Relaxed crystal structures

ZnMn3O7 (R-3), relaxed in r2SCAN:
{"group": "R-3", "cell": {"a": 7.526, "c": 14.297}, "sites": [["Mn", "18f", 0.4218, 0.1383, -0.0015], ["Zn", "6c", 0, 0, 0.1281], ["O", "18f", 0.5268, 0.6223, 0.0667], ["O", "18f", 0.2583, 0.205, 0.0721], ["O", "6c", 0, 0, 0.2644]]}

Ni3GaO7 (P-1), relaxed in r2SCAN:
{"group": "P-1", "cell": {"a": 6.19, "b": 6.211, "c": 6.611, "alpha": 71.78, "beta": 70.62, "gamma": 72.57}, "sites": [["Ni", "2i", 0.0719, 0.2835, 0.1342], ["Ni", "2i", 0.2126, 0.8601, 0.4257], ["Ni", "2i", 0.3623, 0.4259, 0.7163], ["Ga", "2i", 0.3671, 0.8786, 0.8877], ["O", "2i", 0.0502, 0.4074, 0.8444], ["O", "2i", 0.0947, 0.1714, 0.4223], ["O", "2i", 0.1544, 0.9748, 0.1269], ["O", "2i", 0.2466, 0.7339, 0.752], ["O", "2i", 0.33, 0.5478, 0.4288], ["O", "2i", 0.3764, 0.3264, 0.0148], ["O", "2i", 0.4688, 0.1286, 0.6735]]}

Ni3CoO7 (P-1), relaxed in r2SCAN:
{"group": "P-1", "cell": {"a": 5.161, "b": 6.803, "c": 6.453, "alpha": 64.04, "beta": 102.18, "gamma": 107.96}, "sites": [["Ni", "2i", 0.2131, 0.0757, 0.1361], ["Ni", "2i", 0.2197, 0.5867, 0.1323], ["Ni", "2i", 0.6876, 0.231, 0.4102], ["Co", "2i", 0.6701, 0.7312, 0.4058], ["O", "2i", 0.1168, 0.8608, 0.0129], ["O", "2i", 0.5944, 0.7232, 0.1208], ["O", "2i", 0.8563, 0.4324, 0.1513], ["O", "2i", 0.3328, 0.3012, 0.2773], ["O", "2i", 0.5249, 0.9761, 0.3264], ["O", "2i", 0.0225, 0.8805, 0.3984], ["O", "2i", 0.2875, 0.5637, 0.4439]]}

NiCo3O7 (P-1), relaxed in r2SCAN:
{"group": "P-1", "cell": {"a": 5.137, "b": 6.756, "c": 6.438, "alpha": 63.94, "beta": 102.13, "gamma": 107.8}, "sites": [["Co", "2i", 0.2109, 0.0763, 0.1365], ["Co", "2i", 0.2184, 0.5873, 0.1297], ["Ni", "2i", 0.6871, 0.2314, 0.4103], ["Co", "2i", 0.6691, 0.7304, 0.4049], ["O", "2i", 0.1106, 0.8561, 0.0196], ["O", "2i", 0.5857, 0.7344, 0.1136], ["O", "2i", 0.8553, 0.4357, 0.1494], ["O", "2i", 0.3247, 0.3029, 0.2733], ["O", "2i", 0.522, 0.9774, 0.3247], ["O", "2i", 0.0233, 0.8831, 0.3947], ["O", "2i", 0.2865, 0.5634, 0.4424]]}

Ni3MnO7 (P-1), relaxed in r2SCAN:
{"group": "P-1", "cell": {"a": 5.23, "b": 6.879, "c": 6.501, "alpha": 63.46, "beta": 102.7, "gamma": 108.27}, "sites": [["Ni", "2i", 0.2116, 0.0747, 0.1369], ["Ni", "2i", 0.2174, 0.5855, 0.1312], ["Ni", "2i", 0.6857, 0.2316, 0.4089], ["Mn", "2i", 0.6734, 0.7347, 0.4011], ["O", "2i", 0.1122, 0.8607, 0.0147], ["O", "2i", 0.591, 0.7299, 0.1175], ["O", "2i", 0.8582, 0.4287, 0.152], ["O", "2i", 0.334, 0.3, 0.2762], ["O", "2i", 0.5194, 0.9753, 0.3255], ["O", "2i", 0.0245, 0.8788, 0.3955], ["O", "2i", 0.2853, 0.5612, 0.4417]]}

MgNi3O7 (P-1), relaxed in r2SCAN:
{"group": "P-1", "cell": {"a": 5.215, "b": 6.749, "c": 6.577, "alpha": 64.35, "beta": 102.69, "gamma": 107.45}, "sites": [["Ni", "2i", 0.2051, 0.0717, 0.1365], ["Ni", "2i", 0.2152, 0.5781, 0.1355], ["Mg", "2i", 0.7056, 0.2323, 0.4029], ["Ni", "2i", 0.6512, 0.7345, 0.3968], ["O", "2i", 0.1242, 0.8627, 0.0108], ["O", "2i", 0.5884, 0.7135, 0.1228], ["O", "2i", 0.8606, 0.4442, 0.1345], ["O", "2i", 0.3176, 0.2983, 0.2757], ["O", "2i", 0.5108, 0.9795, 0.3126], ["O", "2i", 0.0041, 0.8851, 0.3783], ["O", "2i", 0.2866, 0.5611, 0.4371]]}

NiO2 (P42/mnm), no spin, relaxed in r2SCAN:
{"group": "P4_2/mnm", "cell": {"a": 4.254, "c": 2.871}, "sites": [["Ni", "2a", 0, 0, 0], ["O", "4f", 0.3061, 0.3061, 0]]}

MgPd3O7 (P-1), relaxed in r2SCAN:
{"group": "P-1", "cell": {"a": 5.561, "b": 7.111, "c": 6.911, "alpha": 64.35, "beta": 101.74, "gamma": 107.45}, "sites": [["Pd", "2i", 0.2123, 0.0745, 0.1398], ["Pd", "2i", 0.217, 0.5829, 0.1334], ["Mg", "2i", 0.7009, 0.2342, 0.4023], ["Pd", "2i", 0.6606, 0.7373, 0.4024], ["O", "2i", 0.1264, 0.8679, 0.0008], ["O", "2i", 0.5919, 0.7129, 0.1225], ["O", "2i", 0.8593, 0.4382, 0.1446], ["O", "2i", 0.3273, 0.3006, 0.2765], ["O", "2i", 0.5221, 0.9894, 0.3194], ["O", "2i", 0.0235, 0.8753, 0.3923], ["O", "2i", 0.2889, 0.57, 0.4408]]}

PtRh3O7 (P-1), relaxed in r2SCAN:
{"group": "P-1", "cell": {"a": 5.5, "b": 7.211, "c": 6.912, "alpha": 64.48, "beta": 100.91, "gamma": 107.2}, "sites": [["Rh", "2i", 0.2157, 0.0795, 0.1351], ["Pt", "2i", 0.2212, 0.5896, 0.1319], ["Rh", "2i", 0.6823, 0.2272, 0.4132], ["Rh", "2i", 0.6799, 0.7337, 0.4077], ["O", "2i", 0.1218, 0.8672, 0.0043], ["O", "2i", 0.595, 0.7293, 0.1193], ["O", "2i", 0.8511, 0.4389, 0.1494], ["O", "2i", 0.3267, 0.3029, 0.273], ["O", "2i", 0.5323, 0.9851, 0.3241], ["O", "2i", 0.0378, 0.8841, 0.3944], ["O", "2i", 0.2888, 0.5687, 0.4442]]}

CuCo3O7 (P-1), relaxed in r2SCAN:
{"group": "P-1", "cell": {"a": 5.163, "b": 6.74, "c": 6.49, "alpha": 64.42, "beta": 102.21, "gamma": 107.48}, "sites": [["Co", "2i", 0.2096, 0.077, 0.1358], ["Co", "2i", 0.2174, 0.5853, 0.1305], ["Cu", "2i", 0.6941, 0.2323, 0.4071], ["Co", "2i", 0.6639, 0.7318, 0.4031], ["O", "2i", 0.1092, 0.854, 0.0234], ["O", "2i", 0.5853, 0.7316, 0.115], ["O", "2i", 0.8599, 0.4372, 0.1449], ["O", "2i", 0.3186, 0.3024, 0.274], ["O", "2i", 0.5236, 0.9829, 0.3147], ["O", "2i", 0.0163, 0.8845, 0.3863], ["O", "2i", 0.2876, 0.5633, 0.44]]}

CuNi3O7 (P-1), relaxed in r2SCAN:
{"group": "P-1", "cell": {"a": 5.385, "b": 6.814, "c": 6.852, "alpha": 65.11, "beta": 71.9, "gamma": 72.92}, "sites": [["Cu", "2i", 0.2207, 0.1045, 0.1009], ["Ni", "2i", 0.1351, 0.2826, 0.5756], ["Ni", "2i", 0.2917, 0.5729, 0.1434], ["Ni", "2i", 0.4189, 0.8584, 0.7148], ["O", "2i", 0.0603, 0.3042, 0.8432], ["O", "2i", 0.0763, 0.9986, 0.6939], ["O", "2i", 0.2117, 0.5679, 0.4276], ["O", "2i", 0.2243, 0.2837, 0.2799], ["O", "2i", 0.3548, 0.5757, 0.8619], ["O", "2i", 0.3972, 0.8493, 0.9986], ["O", "2i", 0.491, 0.1413, 0.5726]]}
